Relaxed structures: P42/mnm TaO2(100) on Fd-3m ZnAl2O4(111)

4 cells of TaO2(100) on 2 of ZnAl2O4(111), with [01-1] along [1-10]; the film is strained by −0.1% and −0.2% in the plane and +0.3% along its normal. The learned potential PET-MAD placed the film on the substrate, for up to three pairs of terminations. DFT then relaxed up to 6 Å on each side of the interface, with the rest of the substrate held and the rest of the film rigid, and the same atoms of each slab alone.

The interface (32 Al, 104 O, 20 Ta and 16 Zn atoms), relaxed in r2SCAN+rVV10:
172
Lattice="-2.85 4.9364 0 -8.5501 -4.9364 0 0 0 46.08" pbc="T T F"
Al -5.715 3.277 7.135
Zn -5.801 -3.349 7.719
Zn -2.774 1.69 7.788
O -2.883 -0.165 7.984
O -7 2.537 8.002
O -4.432 2.521 7.991
O -9.844 -2.392 8.207
O -7.229 -2.381 8.176
O -8.526 -0.133 8.179
O -5.674 0.014 8.278
O -0.029 -0.017 8.267
Al -8.518 -3.272 9.101
Al -9.942 -0.804 9.101
Al -7.149 -0.836 9.088
Al -4.36 -0.798 9.247
Al -5.722 1.559 9.249
Al -1.331 -0.769 9.264
O -2.847 -1.644 10.071
O -8.536 -1.638 10.169
O -7.304 -4.216 10.329
O -1.295 0.715 10.349
O -4.398 0.752 10.324
O -2.877 3.458 10.35
O -5.671 -1.467 10.352
O -6.956 0.76 10.355
Zn -5.745 -3.315 10.955
Zn -2.809 1.67 10.995
Al -8.531 -4.925 11.532
Al -5.725 -0.014 11.553
Zn -8.555 -1.647 12.069
Zn -2.846 -1.642 12.087
O -8.55 -3.478 12.781
O -10.137 -0.729 12.781
O -6.963 -0.729 12.781
O -4.437 -0.729 12.781
O -1.263 -0.729 12.781
O -5.7 1.459 12.781
O -5.7 -3.291 12.914
O -2.85 1.645 12.914
Al -7.125 -4.114 13.879
Al -5.7 -1.646 13.879
Al -7.125 0.823 13.879
Al -4.275 0.823 13.879
Al -1.425 0.823 13.879
Al -2.85 3.291 13.879
O -5.7 0 14.844
O 0 0 14.844
O -6.963 -2.562 14.976
O -4.437 -2.562 14.976
O -8.55 0.187 14.976
O -2.85 0.187 14.976
O -4.113 2.375 14.976
O -1.587 2.375 14.976
Zn -8.55 -1.645 15.624
Zn -2.85 -1.646 15.624
Al -5.7 -3.291 16.206
Al -2.85 1.645 16.206
Zn -5.7 0 16.788
Zn 0 0 16.788
O -6.963 -4.02 17.435
O -5.7 -1.833 17.435
O -7.287 0.916 17.435
O -4.113 0.916 17.435
O -1.587 0.916 17.435
O -2.85 3.104 17.435
O -8.55 -1.645 17.568
O -2.85 -1.646 17.568
Al -7.125 -2.468 18.533
Al -4.275 -2.468 18.533
Al -8.55 0 18.533
Al -2.85 0 18.533
Al -4.275 2.468 18.533
Al -1.425 2.468 18.533
O -5.7 -3.291 19.498
O -2.85 1.645 19.498
O -8.55 -3.104 19.63
O -9.813 -0.916 19.63
O -7.287 -0.916 19.63
O -4.113 -0.916 19.63
O -1.587 -0.916 19.63
O -5.7 1.833 19.63
Zn -5.697 -0.001 20.295
Zn -0.006 0.004 20.292
Al -8.55 -1.628 20.845
Al -5.7 3.269 20.834
Zn -8.493 1.616 21.401
Zn -2.757 1.598 21.424
O -7.198 -2.34 22.026
O -4.422 2.45 21.996
O -9.758 -2.397 22.102
O -8.537 -0.186 22.097
O -2.792 -0.218 22.112
O -6.946 2.54 22.11
O -5.672 -0.01 22.283
O -0.108 0.047 22.296
Al -8.361 -3.233 23.114
Al -4.21 3.878 23.101
Al -7.135 -0.836 23.17
Al -4.162 -0.841 23.229
Al -5.661 1.644 23.191
Al -9.951 -0.883 23.337
O -5.612 3.254 24.141
O -2.858 3.337 24.137
O -7.284 -4.203 24.188
O -8.48 -1.697 24.151
O -5.615 -1.478 24.322
O -6.969 0.717 24.361
O -4.39 0.703 24.362
Zn -5.773 -3.322 24.665
Zn -3.142 1.945 25.295
Al -5.716 -0.029 25.406
O -1.981 0.955 26.395
O -6.536 -1.026 26.779
O -5.363 1.139 26.792
O -7.772 -3.698 26.987
O -3.67 3.423 26.964
Ta -0.796 0.335 27.605
Ta -7.778 -2.063 27.994
Ta -5.04 2.641 28.087
Ta -6.318 0.251 28.347
O -9.487 -2.833 28.739
O -8.272 -0.231 28.715
O -2.355 -0.445 28.841
O -6.886 2.191 28.771
O -10.943 -0.402 29.318
O -6.741 -2.714 29.401
O -3.851 1.97 29.361
O -5.102 -0.429 29.559
Ta -9.306 0.319 30.391
Ta -2.122 2.741 30.355
Ta -5.03 -2.347 30.504
Ta -3.362 0.342 30.499
O -8.972 -1.503 31.343
O -7.484 0.804 31.348
O -3.256 -1.595 31.356
O -1.678 1.019 31.397
O -3.275 3.391 31.849
O -7.524 -3.985 31.904
O -6.079 -1.541 31.919
O -4.623 0.902 31.904
Ta -7.793 -2.21 32.891
Ta -6.368 0.258 32.891
Ta -0.668 0.258 32.891
Ta -4.943 2.726 32.891
O -9.462 -2.889 33.934
O -8.037 -0.421 33.934
O -2.337 -0.421 33.934
O -6.612 2.047 33.934
O -6.645 -2.869 34.393
O -10.92 -0.4 34.393
O -5.22 -0.4 34.393
O -3.795 2.068 34.393
Ta -4.926 -2.219 35.362
Ta -9.2 0.249 35.362
Ta -3.501 0.249 35.362
Ta -2.076 2.717 35.362
O -8.893 -1.57 36.383
O -3.193 -1.57 36.383
O -7.468 0.898 36.383
O -1.768 0.898 36.383
O -7.348 -4.116 37.053
O -5.923 -1.647 37.053
O -4.498 0.821 37.053
O -3.073 3.289 37.053
Ta -7.748 -2.242 37.742
Ta -6.323 0.226 37.742
Ta -0.623 0.226 37.742
Ta -4.898 2.694 37.742
O -8.842 -3.254 38.978
O -7.417 -0.786 38.978
O -1.717 -0.786 38.978
O -5.992 1.682 38.978

The strained slab of P42/mnm TaO2(100) alone (40 O and 20 Ta atoms), relaxed in r2SCAN+rVV10:
60
Lattice="-2.85 4.9364 0 -8.5501 -4.9364 0 0 0 25.6" pbc="T T F"
O -6.806 -1.063 6.666
O -5.354 1.216 6.727
O -3.776 3.706 6.902
O -7.988 -3.758 6.961
Ta -7.81 -2.043 7.928
Ta -5.061 2.646 7.899
Ta -0.658 0.259 8.054
Ta -6.411 0.221 8.154
O -9.649 -2.787 8.622
O -2.512 -0.367 8.664
O -8.325 -0.303 8.735
O -6.801 2.173 8.762
O -6.735 -2.804 9.322
O -3.892 2.066 9.254
O -10.982 -0.402 9.423
O -5.188 -0.433 9.392
Ta -5.033 -2.312 10.427
Ta -9.226 0.359 10.422
Ta -3.452 0.356 10.38
Ta -2.171 2.619 10.37
O -8.971 -1.551 11.312
O -3.277 -1.54 11.333
O -7.505 0.869 11.383
O -1.763 0.901 11.38
O -4.709 0.936 11.824
O -3.284 3.375 11.848
O -7.551 -4.043 11.883
O -6.105 -1.522 11.858
Ta -7.807 -2.223 12.86
Ta -6.382 0.246 12.86
Ta -0.682 0.246 12.86
Ta -4.957 2.714 12.86
O -9.476 -2.902 13.903
O -8.051 -0.434 13.903
O -2.351 -0.434 13.903
O -6.626 2.035 13.903
O -6.659 -2.881 14.362
O -10.934 -0.413 14.362
O -5.234 -0.413 14.362
O -3.809 2.055 14.362
Ta -4.939 -2.232 15.331
Ta -9.215 0.236 15.331
Ta -3.515 0.236 15.331
Ta -2.09 2.704 15.331
O -8.907 -1.583 16.352
O -3.207 -1.583 16.352
O -7.482 0.885 16.352
O -1.782 0.885 16.352
O -7.362 -4.128 17.023
O -5.937 -1.66 17.023
O -4.512 0.808 17.023
O -3.087 3.276 17.023
Ta -7.762 -2.255 17.711
Ta -6.337 0.214 17.711
Ta -0.637 0.214 17.711
Ta -4.912 2.682 17.711
O -8.855 -3.267 18.947
O -7.431 -0.798 18.947
O -1.73 -0.799 18.947
O -6.006 1.67 18.947
